Crystal record: RbPbBi (P63mc)

This crystal was modelled from RbPbAs (P63mc; itself a constructed crystal) by replacing As by Bi.

HSE06: hybrid DFT (VASP), gave the structure
G0W0@PBE: many-body GW (ABINIT), at the HSE06 geometry
r2SCAN: meta-GGA DFT (VASP), relaxed for itself

Computing times, on virtual CPUs of a shared Intel Xeon server
Method | k-points | One run
HSE06 (VASP) | 5×5×2 | not given
r2SCAN (VASP) | 6×6×2 | not given
MVS (VASP) | 6×6×2 | not given
rSCAN (GPAW) | 6×6×2 | 3.9 min on 2 CPUs
Hartree-Fock (VASP) | 4×4×1 | not given
G0W0@PBE (ABINIT) | 3×3×1 | not given
evGW0@PBEsol (VASP) | 4×4×1 | not given
RPA@r2SCAN (VASP) | n/a | not given
One run is the wall time to compute the 6-atom cell from scratch, at fixed geometry with those k-points, plus any analysis of its bands, orbitals and charges, which differs between methods. Semilocal runs correct the energies, forces and stresses of HSE06 (VASP) for a coarse k-mesh, and a single run's time leaves them out. The RPA's time for a cell covers about twenty starts of its program, on the primitive cell and several k-meshes, which count as one run.

The G0W0@PBE k-mesh misses a band edge, which was reached by a step of 0.50 eV along the r2SCAN bands. Spin-orbit coupling is left out of the properties listed below, though the crystal holds Bi and Pb. The HSE06 k-mesh is coarse, which can put its gap about 0.05 eV off.

data_RbPbBi
_symmetry_space_group_name_H-M 'P63mc'
_symmetry_Int_Tables_number 186
_cell_length_a 4.689
_cell_length_b 4.689
_cell_length_c 13.542
_cell_angle_alpha 90
_cell_angle_beta 90
_cell_angle_gamma 120
loop_
_atom_site_label
_atom_site_fract_x
_atom_site_fract_y
_atom_site_fract_z
Bi1 0.3333 0.6667 0.3262
Rb1 0.3333 0.6667 0.0127
Pb1 0 0 0.2178

At 0 K, PBEsol in the program VASP finds no imaginary vibration at the zone centre. The RPA's numerical error is about 5 meV per atom in a crystal with a clear gap and 15 in one without, or at times three times that, so it doesn't resolve smaller differences. In RPA@r2SCAN (VASP), at the HSE06 geometry, this crystal's formation energy from the elements is −0.288 eV/atom.

Property | HSE06 | G0W0@PBE | r2SCAN
Band gap (eV) | 0.43 | 0.31 | 0.39
Formation energy (eV/atom) | −0.299 | n/a | −0.376
Volume per atom (Å³) | 42.97 | n/a | 42.80
Harmonic-mean electron mass (m_e) | 1.951 | n/a | n/a
Harmonic-mean hole mass (m_e) | 0.24 | n/a | 0.26

In HSE06 the gap is indirect. The self-consistent evGW0@PBEsol in the program VASP gives a band gap of 0.38 eV. Hartree-Fock typically makes a semiconductor's gap 5.9 eV too wide. Hartree-Fock in the program VASP disagrees on the band gap, giving 3.09 eV. MVS in the program VASP disagrees on the harmonic-mean electron mass, giving 0.226 m_e.